Relaxed structures from a DFT study of these cases:
- butylphosphonic acid adsorbed on bare Co(0001)
- the reaction BuPO3H2 → O2P(OH)Bu* + H* (by O-H scission; BuPO3H2 = butylphosphonic acid) on bare Co(0001)
- the reaction BuPO3H2 → C4H10O3P* + H* (by C-H scission; BuPO3H2 = butylphosphonic acid) on bare Co(0001)

They can include metastable forms and reference structures, such as a clean host or a free molecule. Learned potentials proposed many of the starting structures, and made any amorphous part.

A slab (C4Co112H11O3P, net moment 200.9 μB), relaxed in r2SCAN+rVV10 with the first 56 atoms held:
131
Lattice="13.0347 0 0 -6.5174 11.2884 0 0 0 27.5" pbc="T T F"
Co 3.724 0.538 6
Co 10.242 0.538 6
Co -0.466 1.344 6
Co 6.052 1.344 6
Co 1.862 2.15 6
Co 8.38 2.15 6
Co 4.19 2.956 6
Co 10.707 2.956 6
Co 0 3.763 6
Co 6.517 3.763 6
Co 2.328 4.569 6
Co 8.845 4.569 6
Co -1.862 5.375 6
Co 4.655 5.375 6
Co 0.466 6.182 6
Co 6.983 6.182 6
Co -3.724 6.988 6
Co 2.793 6.988 6
Co -1.397 7.794 6
Co 5.121 7.794 6
Co 0.931 8.601 6
Co 7.448 8.601 6
Co -3.259 9.407 6
Co 3.259 9.407 6
Co -0.931 10.213 6
Co 5.586 10.213 6
Co -5.121 11.02 6
Co 1.397 11.02 6
Co 5.121 0.269 8.001
Co 11.638 0.269 8.001
Co 0.931 1.075 8.001
Co 7.448 1.075 8.001
Co 3.259 1.881 8.001
Co 9.776 1.881 8.001
Co -0.931 2.688 8.001
Co 5.586 2.688 8.001
Co 1.397 3.494 8.001
Co 7.914 3.494 8.001
Co 3.724 4.3 8.001
Co 10.242 4.3 8.001
Co -0.466 5.107 8.001
Co 6.052 5.107 8.001
Co 1.862 5.913 8.001
Co 8.38 5.913 8.001
Co -2.328 6.719 8.001
Co 4.19 6.719 8.001
Co 0 7.526 8.001
Co 6.517 7.526 8.001
Co -4.19 8.332 8.001
Co 2.328 8.332 8.001
Co -1.862 9.138 8.001
Co 4.655 9.138 8.001
Co 0.466 9.945 8.001
Co 6.983 9.945 8.001
Co -3.724 10.751 8.001
Co 2.793 10.751 8.001
Co -5.119 11.021 10.05
Co 3.723 0.535 10.063
Co 10.236 0.535 10.06
Co -0.467 1.343 10.059
Co 6.052 1.336 10.05
Co 1.86 2.152 10.059
Co 8.375 2.152 10.059
Co 4.185 2.951 10.052
Co 10.704 2.955 10.05
Co -0.002 3.762 10.06
Co 6.514 3.768 10.071
Co 2.326 4.571 10.056
Co 8.838 4.581 10.087
Co -1.86 5.378 10.064
Co 4.666 5.372 10.057
Co 0.465 6.182 10.06
Co -3.735 6.977 10.068
Co 2.792 6.99 10.052
Co -1.403 7.788 10.064
Co 5.137 7.791 10.075
Co 0.924 8.599 10.06
Co 7.445 8.589 10.085
Co -3.266 9.402 10.062
Co 3.251 9.405 10.051
Co -0.939 10.204 10.059
Co 5.583 10.217 10.05
Co 1.392 11.015 10.058
Co 6.981 6.202 10.161
Co 5.114 0.26 11.984
Co 11.633 0.282 11.982
Co 0.934 1.086 11.983
Co 7.441 1.061 11.981
Co 3.25 1.876 11.984
Co 9.777 1.876 11.983
Co -0.921 2.687 11.983
Co 5.567 2.653 11.96
Co 1.396 3.496 11.984
Co 7.924 3.461 11.986
Co 3.725 4.296 11.971
Co 10.276 4.274 11.971
Co -0.463 5.111 11.983
Co 1.859 5.911 11.981
Co -2.321 6.714 12.02
Co 4.171 6.713 11.96
Co -0.005 7.523 11.983
Co -4.179 8.344 12.006
Co 2.319 8.336 11.981
Co -1.853 9.141 11.986
Co 4.625 9.173 11.961
Co 0.461 9.939 11.986
Co 6.985 9.977 11.962
Co -3.73 10.749 11.982
Co 2.779 10.759 11.984
Co 6.047 5.058 12.05
Co 8.411 5.871 12.136
Co 6.461 7.615 12.124
H -3.655 7.04 13.072
O 7.199 5.184 13.741
O 6.383 7.544 14.118
H 4.491 4.536 14.601
H 3.96 6.193 14.838
P 6.875 6.282 14.79
H 2.131 3.684 14.986
H 1.583 5.345 15.195
H 8.91 6.886 15.156
C 4.354 5.314 15.365
C 2.001 4.483 15.723
O 8.169 6.534 15.671
C 5.708 5.656 15.988
C 3.328 4.835 16.383
H 1.263 4.147 16.453
H 6.158 4.78 16.465
H 5.601 6.429 16.755
H 3.725 3.962 16.912
H 3.177 5.614 17.138

A slab (C4Co112H11O3P, net moment 200.7 μB), relaxed in r2SCAN+rVV10 with the first 56 atoms held:
131
Lattice="13.0347 0 0 -6.5174 11.2884 0 0 0 27.5" pbc="T T F"
Co 3.724 0.538 6
Co 10.242 0.538 6
Co -0.466 1.344 6
Co 6.052 1.344 6
Co 1.862 2.15 6
Co 8.38 2.15 6
Co 4.19 2.956 6
Co 10.707 2.956 6
Co 0 3.763 6
Co 6.517 3.763 6
Co 2.328 4.569 6
Co 8.845 4.569 6
Co -1.862 5.375 6
Co 4.655 5.375 6
Co 0.466 6.182 6
Co 6.983 6.182 6
Co -3.724 6.988 6
Co 2.793 6.988 6
Co -1.397 7.794 6
Co 5.121 7.794 6
Co 0.931 8.601 6
Co 7.448 8.601 6
Co -3.259 9.407 6
Co 3.259 9.407 6
Co -0.931 10.213 6
Co 5.586 10.213 6
Co -5.121 11.02 6
Co 1.397 11.02 6
Co 5.121 0.269 8.001
Co 11.638 0.269 8.001
Co 0.931 1.075 8.001
Co 7.448 1.075 8.001
Co 3.259 1.881 8.001
Co 9.776 1.881 8.001
Co -0.931 2.688 8.001
Co 5.586 2.688 8.001
Co 1.397 3.494 8.001
Co 7.914 3.494 8.001
Co 3.724 4.3 8.001
Co 10.242 4.3 8.001
Co -0.466 5.107 8.001
Co 6.052 5.107 8.001
Co 1.862 5.913 8.001
Co 8.38 5.913 8.001
Co -2.328 6.719 8.001
Co 4.19 6.719 8.001
Co 0 7.526 8.001
Co 6.517 7.526 8.001
Co -4.19 8.332 8.001
Co 2.328 8.332 8.001
Co -1.862 9.138 8.001
Co 4.655 9.138 8.001
Co 0.466 9.945 8.001
Co 6.983 9.945 8.001
Co -3.724 10.751 8.001
Co 2.793 10.751 8.001
Co 3.714 0.533 10.059
Co 10.239 0.537 10.061
Co -0.468 1.344 10.061
Co 6.043 1.336 10.059
Co 1.858 2.149 10.06
Co 8.373 2.142 10.056
Co 4.186 2.952 10.056
Co 10.703 2.96 10.055
Co -0.003 3.766 10.056
Co 6.511 3.763 10.06
Co 2.324 4.567 10.059
Co 8.841 4.562 10.05
Co -1.863 5.381 10.069
Co 4.653 5.38 10.079
Co 0.466 6.186 10.057
Co 6.979 6.185 10.068
Co -3.723 6.983 10.053
Co 2.807 6.982 10.07
Co -1.398 7.794 10.074
Co 5.123 7.798 10.1
Co 0.928 8.599 10.053
Co 7.439 8.598 10.096
Co -3.261 9.405 10.06
Co 3.262 9.407 10.052
Co -0.943 10.206 10.072
Co 5.593 10.214 10.094
Co -5.135 11.009 10.079
Co 1.385 11.017 10.053
Co 5.111 0.262 11.985
Co 11.623 0.33 12.005
Co 0.938 1.088 11.983
Co 7.434 1.077 11.987
Co 3.257 1.871 11.985
Co 9.768 1.889 11.979
Co -0.93 2.704 11.979
Co 5.578 2.673 11.978
Co 1.392 3.501 11.985
Co 7.923 3.482 11.972
Co 3.707 4.283 11.975
Co 10.248 4.302 11.979
Co -0.464 5.114 11.982
Co 6.06 5.07 11.995
Co 1.87 5.92 11.982
Co 8.404 5.902 11.96
Co -2.319 6.714 12.023
Co 0.015 7.524 11.986
Co -4.194 8.321 12.003
Co 2.323 8.342 11.966
Co -1.867 9.143 12.028
Co 4.625 9.184 12.004
Co 0.453 9.944 11.982
Co -3.744 10.75 11.987
Co 2.763 10.766 11.966
Co 4.205 6.72 12.06
Co 6.524 7.457 12.069
Co 6.996 9.918 12.09
H -2.817 8.064 13.009
O 5.642 9.789 13.759
H 4.401 7.086 13.945
C 5.53 7.054 13.907
H 6.266 4.975 13.994
H -4.95 8.673 14.439
C 5.986 5.804 14.684
P 5.955 8.584 14.655
H 4.003 5.095 15.057
H 6.924 6.011 15.213
O 7.444 8.62 15.178
H 5.549 3.176 15.468
C 4.93 5.243 15.628
O 5.139 8.719 16.006
C 5.367 3.924 16.246
H 4.705 5.983 16.402
H 5.282 9.554 16.471
H 6.289 4.041 16.819
H 4.602 3.527 16.916
